Relaxed point defects in TeCu2Cl2 (R3)

Each is one defect in a periodic cell, named by the atoms that it adds and removes. Nearby atoms may have rearranged, and its site needn't be the most stable one. Unless it was free, the lattice is the bulk crystal's, which may come from another functional.

Cu in place of one Cl atom (Cl23Cu25Te12, charge -4), loosely relaxed in r2SCAN+rVV10:
60
Lattice="7.5173 -4.3401 -7.8886 0 8.6803 -7.8886 7.5173 4.3401 7.8886" pbc="T T T"
Cu 8.52 5.128 -12.644
Cu 10.149 5.866 -11.147
Cl 7.189 2.075 -11.036
Cl 5.454 5.874 -10.999
Cu 8.751 3.903 -10.566
Cu 7.781 6.133 -10.522
Cu 5.714 3.658 -10.32
Te 10.909 6.988 -9.022
Cu 7.741 -1.893 -8.29
Cl 9.439 3.554 -8.344
Cu 1.871 7.481 -8.324
Te 9.333 -0.005 -8.157
Te 3.17 5.371 -8.235
Cl 7.18 6.483 -8.152
Cu 13.012 8.07 -8.24
Cl 5.917 2.917 -8.061
Cu 9.349 5.754 -7.57
Cu 7.942 1.862 -7.382
Cu 5.477 5.112 -7.371
Te 10.514 9.506 -6.376
Cl 7.082 -2.327 -6.057
Cl 13.314 7.297 -6.038
Cl 2.115 7.862 -6.024
Te 10.583 -1.59 -5.549
Cu 0.288 6.418 -5.383
Cl 9.563 5.207 -5.3
Cu 12.717 9.593 -5.339
Cl 7.259 2.081 -5.15
Cl 5.918 5.623 -5.162
Cu 9.258 3.072 -4.5
Te 3.128 3.368 -4.364
Cu 7.853 6.564 -4.361
Te 10.698 0.985 -4.313
Cu 5.658 3.474 -4.258
Te 8.834 8.838 -4.189
Cu 12.92 0.944 -3.294
Cu 1.76 1.586 -3.314
Cu 8.219 11.026 -3.135
Te 3.043 5.59 -2.642
Te 10.686 7.541 -2.4
Te 8.869 -0.083 -2.33
Cl 9.476 3.552 -2.21
Cl 5.896 2.849 -2.062
Cl 7.143 6.414 -2.086
Cu 5.252 5.123 -1.617
Cu 9.327 5.738 -1.468
Cu 7.965 1.983 -1.245
Cl 2.051 0.931 -1.108
Cl 13.266 1.55 -1.121
Cl 7.289 10.964 -1.029
Cl 9.436 5.167 0.775
Cl 5.609 5.401 0.751
Cl 7.228 2.074 0.908
Cu 7.53 6.396 1.5
Te 8.662 8.676 1.461
Cu 9.483 3.039 1.576
Cu 5.4 3.177 1.667
Cl 9.786 3.786 3.834
Cl 7.126 6.636 3.77
Cl 6.269 3.254 3.905

Cu in place of one Cl atom (Cl23Cu25Te12, charge +1, atomic moments summing to 0.8 μB), loosely relaxed in r2SCAN+rVV10:
60
Lattice="7.5173 -4.3401 -7.8886 0 8.6803 -7.8886 7.5173 4.3401 7.8886" pbc="T T T"
Cl 7.097 1.717 -11.109
Cl 5.7 5.502 -11.145
Cu 5.601 3.275 -10.388
Cu 7.245 6.84 -10.329
Cu 9.569 6.046 -10.243
Cu 8.761 2.221 -9.641
Cl 9.849 4.155 -9.172
Te 8.952 -0.095 -8.485
Te 3.092 5.321 -8.349
Te 10.68 7.72 -8.29
Cu 7.685 -2.565 -8.122
Cl 6.233 3.203 -8.134
Cl 6.918 6.733 -8.026
Cu 13.373 8.29 -8.006
Cu 9.074 5.972 -7.582
Cu 1.053 7.999 -7.459
Cu 7.745 1.742 -7.388
Cu 5.3 5.22 -7.357
Cl 6.906 -1.79 -6.129
Cl 13.298 7.225 -5.984
Cu 12.989 9.519 -5.587
Cl 9.349 5.042 -5.497
Cu 0.437 6.556 -5.364
Cl 1.663 8.595 -5.34
Cl 7.262 1.759 -5.183
Te 11.163 1.581 -5.114
Cl 5.763 5.496 -5.138
Cu 8.736 -2.101 -4.635
Cu 9.129 2.934 -4.554
Cu 7.77 6.425 -4.477
Te 3.179 3.146 -4.377
Cu 5.725 3.291 -4.39
Te 8.774 8.693 -4.254
Cu 12.939 0.849 -3.558
Cu 1.817 1.398 -3.257
Cu 7.916 10.836 -3.272
Te 9.083 -0.164 -2.704
Te 3.406 5.317 -2.569
Cl 9.538 3.364 -2.303
Te 10.643 7.463 -2.33
Cl 5.846 2.533 -2.207
Cl 7.228 6.233 -2.247
Cu 5.581 4.756 -1.553
Cu 9.326 5.54 -1.474
Cu 7.955 1.991 -1.416
Cl 13.178 1.506 -1.335
Cl 2.112 0.896 -1
Cl 7.379 11.056 -1.027
Cl 6.129 5.227 0.628
Cl 9.759 5.147 0.747
Cl 7.303 1.862 0.784
Cu 7.909 6.39 1.496
Cu 9.142 3.119 1.588
Cu 5.593 3.154 1.612
Te 8.81 8.761 1.553
Te 10.61 1.084 1.651
Te 3.086 3.439 1.661
Cl 7.295 6.429 3.724
Cl 9.597 3.584 3.842
Cl 5.823 2.883 3.897

Cu in place of one Cl atom (Cl23Cu25Te12, charge -3, atomic moments summing to 0.8 μB), loosely relaxed in r2SCAN+rVV10:
60
Lattice="7.5173 -4.3401 -7.8886 0 8.6803 -7.8886 7.5173 4.3401 7.8886" pbc="T T T"
Cu 8.416 5.236 -12.67
Cu 10.053 5.928 -11.182
Cl 7.24 2.101 -11.013
Cl 5.378 6.021 -10.973
Cu 8.571 4.039 -10.585
Cu 5.826 3.818 -10.453
Cu 7.704 6.286 -10.529
Te 10.938 6.962 -9.066
Cl 9.486 3.573 -8.459
Cu 7.699 -1.992 -8.337
Cu 1.806 7.5 -8.269
Te 9.06 0.052 -8.171
Te 3.179 5.428 -8.226
Cu 13.039 7.973 -8.212
Cl 5.899 3.053 -8.122
Cl 7.191 6.553 -8.115
Cu 9.344 5.766 -7.603
Cu 7.934 2.144 -7.436
Cu 5.463 5.23 -7.332
Te 10.505 9.43 -6.367
Cl 6.987 -2.211 -6.073
Cl 13.377 7.346 -5.994
Cl 2.046 7.92 -5.984
Cl 9.554 5.192 -5.351
Cu 0.316 6.341 -5.358
Cu 12.685 9.626 -5.278
Cl 7.279 2.092 -5.212
Cl 5.88 5.638 -5.113
Cu 9.262 3.08 -4.507
Te 3.177 3.24 -4.354
Te 10.71 0.998 -4.337
Cu 7.867 6.483 -4.306
Cu 5.723 3.488 -4.236
Te 8.834 8.769 -4.187
Cu 1.761 1.463 -3.388
Cu 12.921 0.925 -3.307
Cu 8.153 10.925 -3.143
Te 3.088 5.337 -2.495
Te 10.719 7.585 -2.379
Te 8.917 -0.039 -2.313
Cl 9.57 3.585 -2.248
Cl 5.997 2.741 -2.091
Cl 7.142 6.335 -2.057
Cu 5.331 4.951 -1.534
Cu 9.349 5.763 -1.483
Cu 8.125 2.075 -1.184
Cl 1.995 0.936 -1.131
Cl 13.216 1.463 -1.117
Cl 7.289 10.867 -1.013
Cl 9.495 5.132 0.76
Cl 5.666 5.38 0.788
Cl 7.243 2.045 0.92
Cu 9.505 2.992 1.525
Cu 7.623 6.335 1.542
Te 8.734 8.638 1.509
Cu 5.421 3.163 1.685
Te 3.053 2.777 2.254
Cl 9.749 3.674 3.827
Cl 7.141 6.606 3.787
Cl 6.221 3.2 3.927

Te in place of one Cu atom (Cl24Cu23Te13, charge +1), relaxed in r2SCAN+rVV10:
60
Lattice="7.5173 -4.3401 -7.8886 0 8.6803 -7.8886 7.5173 4.3401 7.8886" pbc="T T T"
Te 8.913 6.029 -12.035
Cl 7.44 2.536 -11.061
Cl 5.314 5.821 -10.996
Cl 10.864 5.032 -10.739
Cu 9.488 3.274 -10.277
Cu 5.527 3.538 -10.301
Cu 7.287 6.593 -10.198
Te 8.662 0.074 -8.412
Cu 7.665 -2.243 -8.312
Te 3.008 5.37 -8.311
Te 10.589 7.49 -8.255
Cu 13.064 7.822 -8.304
Cl 5.739 2.908 -8.073
Cu 1.557 7.495 -8.084
Cl 9.435 3.6 -7.988
Cl 6.99 6.487 -7.983
Cu 7.764 2.099 -7.352
Cu 5.238 5.085 -7.345
Cu 9.143 5.756 -7.282
Cl 13.391 7.329 -6.055
Cl 7.006 -2.11 -6.048
Cl 2.114 8.053 -5.963
Cu 0.428 6.534 -5.452
Cu 12.822 9.492 -5.314
Cl 7.202 1.989 -5.137
Cl 9.54 5.215 -5.084
Cl 5.649 5.567 -5.137
Te 10.864 1.274 -4.727
Cu 9.136 3.06 -4.504
Cu 7.634 6.432 -4.461
Te 3.066 3.211 -4.366
Cu 5.583 3.378 -4.331
Te 8.699 8.67 -4.34
Cu 12.946 0.786 -3.474
Cu 7.82 10.784 -3.423
Cu 1.757 1.387 -3.336
Te 8.886 -0.099 -2.496
Te 3.145 5.332 -2.411
Te 10.551 7.492 -2.41
Cl 9.533 3.383 -2.181
Cl 7.135 6.23 -2.214
Cl 5.731 2.684 -2.134
Cu 7.848 2.058 -1.493
Cu 5.382 4.921 -1.434
Cu 9.255 5.615 -1.443
Cl 13.186 1.328 -1.226
Cl 7.219 10.844 -1.203
Cl 2.022 0.901 -1.114
Cl 7.253 1.933 0.728
Cl 9.69 5.114 0.75
Cl 5.926 5.596 0.694
Te 3.129 3.531 1.389
Cu 5.749 3.469 1.494
Cu 7.897 6.347 1.523
Te 10.574 0.973 1.553
Cu 9.127 3.055 1.584
Te 8.718 8.706 1.572
Cl 5.792 2.892 3.708
Cl 9.546 3.556 3.802
Cl 7.18 6.435 3.757

Te in place of one Cu atom (Cl24Cu23Te13, charge -1), loosely relaxed in r2SCAN+rVV10:
60
Lattice="7.5173 -4.3401 -7.8886 0 8.6803 -7.8886 7.5173 4.3401 7.8886" pbc="T T T"
Cu 9.69 5.912 -12.595
Cl 5.304 5.746 -11.064
Cl 7.475 2.628 -10.924
Cl 10.931 4.978 -10.896
Cu 9.608 3.312 -10.299
Cu 5.623 3.765 -10.02
Te 8.606 -0.076 -8.36
Cu 7.522 -2.361 -8.338
Cu 13.032 7.623 -8.252
Te 3.114 5.427 -8.219
Cu 1.684 7.487 -8.194
Cl 7.001 6.432 -8.145
Te 10.598 7.25 -8.133
Cl 5.637 2.731 -8.001
Cl 9.399 3.523 -7.994
Cu 7.746 1.985 -7.379
Cu 5.409 5.045 -7.435
Cu 8.893 5.659 -7.211
Cl 6.471 -1.965 -6.4
Te 10.543 -0.854 -6.255
Te 10.545 9.528 -6.323
Cl 13.438 7.285 -5.962
Cl 1.95 8.286 -5.973
Cu 0.479 6.595 -5.257
Cu 12.788 9.408 -5.314
Cl 5.664 5.607 -5.17
Te 11.018 1.599 -5.089
Cl 7.189 2.128 -5.139
Cl 9.5 5.156 -5.061
Cu 7.657 6.43 -4.477
Te 3.133 3.238 -4.327
Te 8.618 8.705 -4.343
Cu 9.098 2.935 -4.223
Cu 5.674 3.55 -4.132
Te 7.902 -1.321 -3.681
Cu 12.835 0.761 -3.662
Cu 1.798 1.389 -3.433
Cu 7.837 10.818 -3.322
Te 3.12 5.313 -2.335
Te 10.492 7.668 -2.345
Te 9.437 0.289 -2.239
Cl 7.024 6.458 -2.21
Cl 5.855 2.615 -2.054
Cl 9.402 3.709 -2.082
Cu 5.449 4.892 -1.645
Cl 13.141 1.034 -1.392
Cu 9.134 5.899 -1.308
Cl 1.938 0.889 -1.184
Cu 7.998 2.097 -1.22
Cl 7.274 10.717 -1.102
Cl 6.133 5.27 0.578
Cl 9.742 5.182 0.817
Cl 7.21 1.878 0.908
Cu 9.182 3.049 1.462
Cu 7.883 6.467 1.458
Cu 5.641 3.39 1.726
Te 8.747 8.802 1.662
Cl 7.199 6.417 3.703
Cl 9.522 3.535 3.752
Cl 5.75 2.824 3.89

Te in place of one Cu atom (Cl24Cu23Te13, charge -3), relaxed in r2SCAN+rVV10:
60
Lattice="7.5173 -4.3401 -7.8886 0 8.6803 -7.8886 7.5173 4.3401 7.8886" pbc="T T T"
Cu 8.299 6.314 -11.3
Cl 7.635 2.945 -11.202
Cl 5.946 5.952 -11.122
Cl 10.358 5.207 -10.633
Cu 5.675 3.808 -10.256
Cu 9.73 3.115 -10.128
Te 7.816 -0.016 -9.31
Cu 13.042 7.873 -8.373
Te 3.099 5.357 -8.345
Cl 5.8 2.976 -8.127
Te 10.653 7.333 -8.126
Cu 2.026 7.71 -8.1
Cl 7.173 6.47 -7.972
Cl 9.581 3.291 -7.812
Cu 7.763 1.74 -7.589
Cu 7.051 -1.396 -7.378
Cu 5.377 5.203 -7.413
Cu 9.143 5.506 -7.274
Cl 5.108 -0.733 -6.339
Te 10.646 9.499 -6.193
Cl 13.783 7.943 -6.111
Cl 2.855 7.465 -6.001
Te 8.632 -2.592 -5.888
Cu 5.636 -2.817 -5.619
Cu 0.685 6.706 -5.487
Cl 7.321 1.997 -5.273
Cl 5.73 5.496 -5.112
Cl 9.543 5.125 -5.009
Te 3.081 3.189 -4.473
Cu 5.612 3.266 -4.435
Cu 9.206 2.968 -4.293
Cu 7.653 6.358 -4.299
Te 10.729 0.99 -4.183
Te 8.674 8.605 -4.224
Cu 1.887 1.356 -3.319
Cu 7.957 10.753 -3.275
Cu 12.967 0.595 -3.206
Te 10.684 7.519 -2.391
Te 8.884 -0.188 -2.337
Te 2.951 5.074 -2.286
Cl 5.857 2.693 -2.204
Cl 9.472 3.507 -2.022
Cl 7.034 6.229 -2.048
Cu 7.883 1.878 -1.418
Cu 9.258 5.753 -1.39
Cu 5.265 4.771 -1.284
Cl 2.585 0.946 -1.224
Cl 13.148 1.422 -1.082
Cl 7.472 11.124 -1.063
Cl 7.245 2.009 0.816
Cl 9.474 5.151 0.837
Cl 5.679 5.473 0.857
Te 3.043 3.597 1.369
Cu 7.64 6.44 1.535
Te 8.617 8.732 1.534
Cu 9.295 2.95 1.569
Cu 5.402 3.017 1.654
Cl 9.66 3.472 3.812
Cl 7.22 6.145 3.797
Cl 5.884 2.767 3.917

Te in place of one Cu atom (Cl24Cu23Te13, charge -2, atomic moments summing to 0.8 μB), loosely relaxed in r2SCAN+rVV10:
60
Lattice="7.5173 -4.3401 -7.8886 0 8.6803 -7.8886 7.5173 4.3401 7.8886" pbc="T T T"
Cu 8.264 6.348 -11.4
Cl 7.52 2.738 -11.203
Cl 5.989 5.888 -11.068
Cl 10.231 5.173 -10.737
Cu 9.643 3.084 -10.193
Cu 5.653 3.75 -10.23
Te 7.928 -0.103 -9.27
Cu 13.08 8.019 -8.453
Te 3.106 5.364 -8.359
Te 10.694 7.306 -8.178
Cl 5.776 2.929 -8.092
Cu 2.068 7.728 -8.069
Cl 7.182 6.478 -7.955
Cl 9.5 3.275 -7.875
Cu 7.714 1.691 -7.601
Cu 5.381 5.198 -7.42
Cu 6.86 -1.308 -7.331
Cu 9.149 5.511 -7.287
Cl 13.836 8.011 -6.175
Te 10.58 9.468 -6.228
Cl 5.111 -0.765 -6.056
Te 8.621 -2.466 -5.996
Cl 2.832 7.539 -5.965
Cu 5.491 -2.938 -5.482
Cu 0.693 6.707 -5.494
Cl 7.354 1.995 -5.278
Cl 5.709 5.486 -5.122
Cl 9.574 5.112 -5.037
Te 3.093 3.164 -4.475
Cu 5.628 3.256 -4.439
Cu 9.23 2.971 -4.288
Cu 7.659 6.278 -4.321
Te 8.652 8.565 -4.255
Te 10.762 1.004 -4.091
Cu 1.936 1.295 -3.343
Cu 7.991 10.73 -3.311
Cu 13.032 0.524 -3.104
Te 10.665 7.515 -2.389
Te 8.874 -0.184 -2.338
Te 3.005 5.097 -2.311
Cl 5.861 2.702 -2.208
Cl 7.038 6.224 -2.069
Cl 9.465 3.512 -2.017
Cu 7.882 1.884 -1.416
Cu 9.25 5.747 -1.383
Cu 5.29 4.774 -1.271
Cl 2.658 0.937 -1.249
Cl 13.038 1.611 -1.052
Cl 7.519 11.245 -1.11
Cl 7.23 2.025 0.813
Cl 9.516 5.157 0.841
Cl 5.711 5.53 0.859
Te 3.082 3.706 1.4
Cu 7.684 6.449 1.543
Te 8.66 8.736 1.527
Cu 9.273 2.966 1.551
Cu 5.455 3.124 1.675
Cl 9.702 3.429 3.788
Cl 7.249 6.095 3.819
Cl 5.891 2.745 3.924

Te in place of one Cl atom (Cl23Cu24Te13, charge -1), relaxed in r2SCAN+rVV10:
60
Lattice="7.5173 -4.3401 -7.8886 0 8.6803 -7.8886 7.5173 4.3401 7.8886" pbc="T T T"
Cu 7.794 2.096 -13.262
Cu 9.069 5.801 -12.99
Cl 5.85 5.599 -11.104
Cl 7.304 2.216 -11.001
Te 10.56 5.271 -11.017
Cu 8.082 5.791 -10.625
Cu 9.156 3.385 -10.184
Cu 5.539 3.463 -10.221
Te 10.682 7.197 -8.725
Cu 7.671 -2.242 -8.339
Te 8.764 0.019 -8.348
Te 3.182 5.438 -8.263
Cu 1.748 7.48 -8.316
Cu 13.092 7.829 -8.315
Cl 7.241 6.282 -8.246
Cl 5.754 2.816 -7.999
Cl 9.536 3.468 -7.879
Cu 5.467 5.1 -7.412
Cu 7.795 2.014 -7.3
Cu 9.297 5.721 -7.293
Cl 7.078 -2.211 -6.104
Cl 13.28 7.205 -6.087
Cl 1.914 8.01 -6.028
Cu 12.827 9.461 -5.409
Cl 5.802 5.668 -5.199
Cl 7.241 2.106 -5.076
Cl 9.621 5.287 -5.08
Te 3.104 3.296 -4.36
Cu 7.74 6.551 -4.388
Te 8.768 8.808 -4.379
Te 10.599 1.063 -4.32
Cu 9.204 3.165 -4.331
Cu 5.626 3.533 -4.299
Cu 12.861 0.833 -3.375
Cu 1.731 1.509 -3.357
Cu 7.959 10.904 -3.382
Te 8.725 -0.028 -2.432
Te 3.092 5.497 -2.447
Te 10.558 7.639 -2.358
Cl 5.845 2.951 -2.087
Cl 9.508 3.635 -2.093
Cl 7.086 6.489 -2.136
Cu 5.306 5.192 -1.454
Cu 7.897 2.029 -1.367
Cu 9.208 5.821 -1.364
Cl 13.158 1.353 -1.162
Cl 7.284 10.83 -1.175
Cl 2.072 0.936 -1.128
Cl 7.25 2.213 0.823
Cl 9.542 5.266 0.831
Cl 5.655 5.683 0.791
Te 10.599 0.952 1.454
Cu 5.454 3.438 1.507
Cu 9.366 3.106 1.559
Te 2.985 3.24 1.594
Cu 7.658 6.446 1.567
Te 8.742 8.724 1.569
Cl 5.949 3.064 3.774
Cl 9.628 3.703 3.834
Cl 7.089 6.549 3.817

Te in place of one Cl atom (Cl23Cu24Te13, charge -3), loosely relaxed in r2SCAN+rVV10:
60
Lattice="7.5173 -4.3401 -7.8886 0 8.6803 -7.8886 7.5173 4.3401 7.8886" pbc="T T T"
Cu 7.768 2.037 -13.205
Cu 9.088 5.809 -12.966
Cl 5.841 5.442 -11.07
Cl 7.287 2.012 -10.943
Te 10.512 5.213 -10.928
Cu 8.045 5.574 -10.605
Cu 9.167 3.19 -10.105
Cu 5.68 3.361 -10.045
Te 10.635 7.193 -8.695
Te 8.932 0.052 -8.375
Cu 7.559 -1.976 -8.275
Te 3.193 5.454 -8.28
Cl 7.187 6.425 -8.299
Cu 1.759 7.485 -8.332
Cu 13.042 7.808 -8.275
Cl 5.66 2.658 -7.889
Cl 9.217 3.516 -7.798
Cu 5.513 5.041 -7.565
Cu 9.209 5.767 -7.225
Cu 7.693 1.779 -7.148
Cl 7.05 -2.268 -5.995
Cl 13.221 7.138 -6.044
Cl 1.791 8.005 -6.035
Cl 6.217 5.293 -5.377
Cu 12.802 9.415 -5.405
Cl 9.877 5.276 -5.067
Cl 7.255 1.968 -4.915
Cu 7.913 6.491 -4.486
Cu 9.259 3.179 -4.384
Te 8.752 8.821 -4.415
Te 10.603 1.052 -4.29
Te 3.034 3.489 -4.272
Cu 5.564 3.417 -4.2
Cu 7.947 10.91 -3.385
Cu 12.853 0.841 -3.336
Cu 1.632 1.681 -3.204
Te 3.509 6.125 -3.242
Te 8.714 0.01 -2.423
Te 10.644 7.688 -2.377
Cl 7.221 6.497 -2.234
Cl 9.473 3.648 -2.096
Cl 5.757 2.954 -1.978
Cu 5.266 5.28 -1.737
Cu 9.321 5.87 -1.402
Cu 7.88 2.053 -1.338
Cl 7.265 10.835 -1.164
Cl 2.035 0.955 -1.07
Cl 13.195 1.333 -1.121
Cl 5.618 5.714 0.616
Cl 9.512 5.302 0.821
Cl 7.263 2.273 0.857
Te 10.593 1.022 1.468
Cu 5.444 3.531 1.477
Cu 7.567 6.459 1.514
Te 8.722 8.697 1.546
Te 2.97 3.238 1.589
Cu 9.381 3.173 1.622
Cl 5.92 3.068 3.773
Cl 7.024 6.565 3.772
Cl 9.537 3.822 3.871

Cl in place of one Cu atom (Cl25Cu23Te12, charge -2), loosely relaxed in r2SCAN+rVV10:
60
Lattice="7.5173 -4.3401 -7.8886 0 8.6803 -7.8886 7.5173 4.3401 7.8886" pbc="T T T"
Cl 7.524 4.431 -13.919
Cu 7.471 2.13 -13.474
Cl 9.747 5.29 -11.182
Cl 7.293 2.19 -11.142
Cl 5.781 5.787 -11.135
Cu 9.247 3.274 -10.389
Cu 5.741 3.62 -10.271
Cu 7.89 6.287 -10.347
Te 10.54 7.598 -8.368
Te 8.962 0.057 -8.307
Te 3.214 5.369 -8.341
Cl 5.972 2.841 -8.065
Cl 9.559 3.651 -8.081
Cl 7.117 6.393 -8.114
Cu 7.515 -2.128 -7.951
Cu 13.115 7.519 -8.028
Cu 1.533 7.563 -7.674
Cu 8.006 2.059 -7.277
Cu 5.436 5.021 -7.343
Cu 9.262 5.793 -7.325
Cl 6.24 -1.024 -6.493
Cl 12.856 6.047 -6.368
Cl 3.346 7.761 -6.423
Cu 5.589 -3.017 -5.545
Cl 7.303 2.136 -5.078
Cl 9.615 5.198 -5.117
Cl 5.876 5.592 -5.138
Cu 9.327 3.075 -4.378
Cu 7.816 6.506 -4.395
Te 10.681 0.959 -4.31
Te 3.083 3.348 -4.282
Cu 5.589 3.436 -4.326
Te 8.916 8.742 -4.284
Cu 12.948 0.668 -3.374
Cu 8.076 10.885 -3.386
Cu 1.673 1.583 -3.254
Te 3.258 5.606 -2.451
Te 8.64 0.028 -2.414
Te 10.767 7.54 -2.347
Cl 5.833 2.98 -2.071
Cl 9.606 3.568 -2.093
Cl 7.241 6.499 -2.115
Cu 7.874 2.124 -1.374
Cu 5.446 5.232 -1.421
Cu 9.355 5.761 -1.383
Cl 13.268 0.964 -1.121
Cl 7.505 10.892 -1.145
Cl 1.742 1.02 -1.038
Cl 7.288 2.244 0.846
Cl 5.756 5.663 0.817
Cl 9.539 5.264 0.856
Te 10.782 1.024 1.573
Cu 5.414 3.451 1.583
Cu 7.709 6.597 1.586
Te 8.794 8.84 1.574
Cu 9.331 3.093 1.657
Te 2.932 3.16 1.665
Cl 5.954 2.846 3.83
Cl 7.055 6.503 3.845
Cl 9.692 3.757 3.884

Cl in place of one Cu atom (Cl25Cu23Te12, charge -1, atomic moments summing to 0.9 μB), loosely relaxed in r2SCAN+rVV10:
60
Lattice="7.5173 -4.3401 -7.8886 0 8.6803 -7.8886 7.5173 4.3401 7.8886" pbc="T T T"
Cl 7.533 4.388 -13.945
Cu 7.436 2.118 -13.452
Cu 5.612 5.629 -13.406
Cl 9.749 5.284 -11.193
Cl 7.284 2.179 -11.121
Cl 5.792 5.751 -11.118
Cu 9.254 3.263 -10.42
Cu 7.905 6.293 -10.348
Cu 5.707 3.595 -10.249
Te 8.936 0.112 -8.264
Te 3.233 5.343 -8.29
Te 10.533 7.621 -8.342
Cu 7.461 -2.077 -8.062
Cl 5.945 2.795 -8.069
Cl 9.615 3.657 -8.099
Cl 7.137 6.356 -8.121
Cu 13.129 7.524 -8.02
Cu 1.606 7.632 -7.728
Cu 5.481 4.957 -7.357
Cu 8.045 2.181 -7.263
Cu 9.27 5.791 -7.323
Cl 6.223 -1.069 -6.513
Cl 3.393 7.809 -6.495
Cl 12.861 6.006 -6.417
Cl 7.305 2.151 -5.08
Cl 9.604 5.226 -5.109
Cl 5.838 5.591 -5.149
Cu 9.328 3.091 -4.386
Cu 7.779 6.471 -4.356
Te 10.673 0.98 -4.305
Te 3.072 3.338 -4.279
Cu 5.58 3.435 -4.317
Te 8.887 8.726 -4.292
Cu 12.953 0.673 -3.386
Cu 8.075 10.885 -3.389
Cu 1.655 1.544 -3.278
Te 8.647 0.036 -2.404
Te 3.248 5.586 -2.443
Te 10.72 7.536 -2.342
Cl 5.83 2.983 -2.066
Cl 9.599 3.58 -2.099
Cl 7.209 6.534 -2.1
Cu 7.88 2.138 -1.373
Cu 5.442 5.231 -1.414
Cu 9.292 5.75 -1.366
Cl 13.24 0.95 -1.124
Cl 7.571 10.935 -1.127
Cl 1.736 1.095 -1.025
Cl 7.302 2.247 0.849
Cl 5.754 5.656 0.821
Cl 9.578 5.266 0.863
Te 10.791 1.021 1.588
Cu 9.337 3.09 1.649
Cu 5.424 3.447 1.594
Cu 7.735 6.551 1.57
Te 8.765 8.832 1.616
Te 2.939 3.175 1.689
Cl 5.949 2.841 3.835
Cl 7.053 6.511 3.835
Cl 9.712 3.738 3.884

Cl in place of one Te atom (Cl25Cu24Te11, charge +1, atomic moments summing to 1.8 μB), loosely relaxed in r2SCAN+rVV10:
60
Lattice="7.5173 -4.3401 -7.8886 0 8.6803 -7.8886 7.5173 4.3401 7.8886" pbc="T T T"
Cu 5.536 5.047 -13.144
Cl 7.33 2.21 -11
Cl 9.49 5.494 -11.015
Cl 5.732 5.702 -10.97
Cu 9.248 3.326 -10.287
Cu 5.567 3.5 -10.296
Cu 7.661 6.675 -10.125
Cu 7.779 -2.263 -8.37
Te 8.734 0.092 -8.396
Te 3.15 5.358 -8.271
Cu 1.793 7.491 -8.258
Te 10.556 7.811 -8.236
Cu 13.093 7.78 -8.15
Cl 5.83 2.911 -8.077
Cl 9.644 3.702 -8.071
Cl 7.124 6.461 -7.935
Cu 7.929 2.218 -7.441
Cu 5.399 5.064 -7.274
Cu 9.32 5.884 -7.309
Cl 7.11 -2.185 -6.133
Cl 13.392 7.2 -5.978
Cl 2.094 8.008 -6.02
Cu 9.203 -2.791 -5.363
Cu 0.446 6.485 -5.306
Cl 7.311 2.28 -5.232
Cl 9.587 5.233 -5.089
Cl 5.645 5.736 -5.098
Te 10.785 1.086 -4.549
Cu 9.307 3.064 -4.438
Cu 5.607 3.517 -4.382
Cu 7.709 6.424 -4.399
Te 3.088 3.262 -4.339
Te 8.765 8.685 -4.234
Cu 12.979 0.689 -3.482
Cu 1.69 1.477 -3.325
Cu 7.861 10.803 -3.338
Cl 8.115 0.12 -2.731
Te 3.12 5.482 -2.418
Te 10.597 7.508 -2.323
Cl 5.742 2.881 -2.167
Cl 9.509 3.383 -2.149
Cl 7.166 6.352 -2.139
Cu 7.763 1.936 -1.5
Cu 5.357 5.083 -1.464
Cu 9.273 5.582 -1.423
Cl 13.344 1.18 -1.264
Cl 2.18 0.933 -1.147
Cl 7.309 10.86 -1.106
Cl 7.331 2.002 0.737
Cl 5.833 5.521 0.738
Cl 9.651 5.143 0.79
Te 3.086 3.37 1.517
Cu 7.805 6.396 1.482
Cu 9.203 3.039 1.588
Cu 5.673 3.354 1.567
Te 8.78 8.719 1.569
Te 10.718 1.003 1.723
Cl 7.127 6.43 3.723
Cl 5.785 2.758 3.779
Cl 9.492 3.625 3.831

Cl in place of one Te atom (Cl25Cu24Te11, charge -1, atomic moments summing to 1.7 μB), loosely relaxed in r2SCAN+rVV10:
60
Lattice="7.5173 -4.3401 -7.8886 0 8.6803 -7.8886 7.5173 4.3401 7.8886" pbc="T T T"
Cu 5.478 5.101 -13.121
Cl 7.339 2.188 -11.008
Cl 9.473 5.493 -11.025
Cl 5.697 5.682 -10.937
Cu 9.267 3.337 -10.292
Cu 5.567 3.444 -10.324
Cu 7.68 6.641 -10.078
Te 8.746 0.083 -8.387
Cu 7.734 -2.229 -8.323
Te 3.17 5.354 -8.292
Cu 1.765 7.459 -8.25
Te 10.514 7.78 -8.326
Cu 13.013 7.68 -8.243
Cl 5.824 2.894 -8.066
Cl 9.628 3.681 -8.052
Cl 7.146 6.403 -7.877
Cu 7.911 2.173 -7.409
Cu 5.385 5.067 -7.261
Cu 9.374 5.869 -7.277
Cl 7.122 -2.172 -6.08
Cl 13.446 7.277 -6.005
Cl 2.147 7.993 -6.015
Cu 9.272 -2.811 -5.412
Cu 0.459 6.484 -5.34
Cl 7.293 2.304 -5.205
Cl 5.633 5.76 -5.063
Cl 9.606 5.209 -5.048
Te 10.761 1.037 -4.481
Cu 9.318 3.022 -4.392
Cu 5.582 3.517 -4.37
Cu 7.712 6.434 -4.411
Te 3.098 3.272 -4.345
Te 8.797 8.687 -4.29
Cu 12.969 0.744 -3.452
Cu 1.761 1.446 -3.367
Cu 7.917 10.789 -3.349
Cl 7.832 0.09 -2.79
Te 3.131 5.528 -2.439
Te 10.612 7.473 -2.35
Cl 5.703 2.948 -2.131
Cl 9.47 3.372 -2.096
Cl 7.183 6.418 -2.135
Cu 7.71 1.915 -1.542
Cu 5.356 5.185 -1.482
Cu 9.278 5.586 -1.417
Cl 13.323 1.206 -1.228
Cl 2.112 0.911 -1.143
Cl 7.293 10.823 -1.123
Cl 7.343 2.019 0.73
Cl 5.833 5.58 0.736
Cl 9.645 5.162 0.814
Te 3.148 3.332 1.493
Cu 5.693 3.39 1.525
Cu 7.794 6.419 1.508
Te 10.744 0.999 1.633
Cu 9.263 3.033 1.576
Te 8.769 8.719 1.558
Cl 5.878 2.831 3.765
Cl 9.576 3.608 3.831
Cl 7.159 6.462 3.759
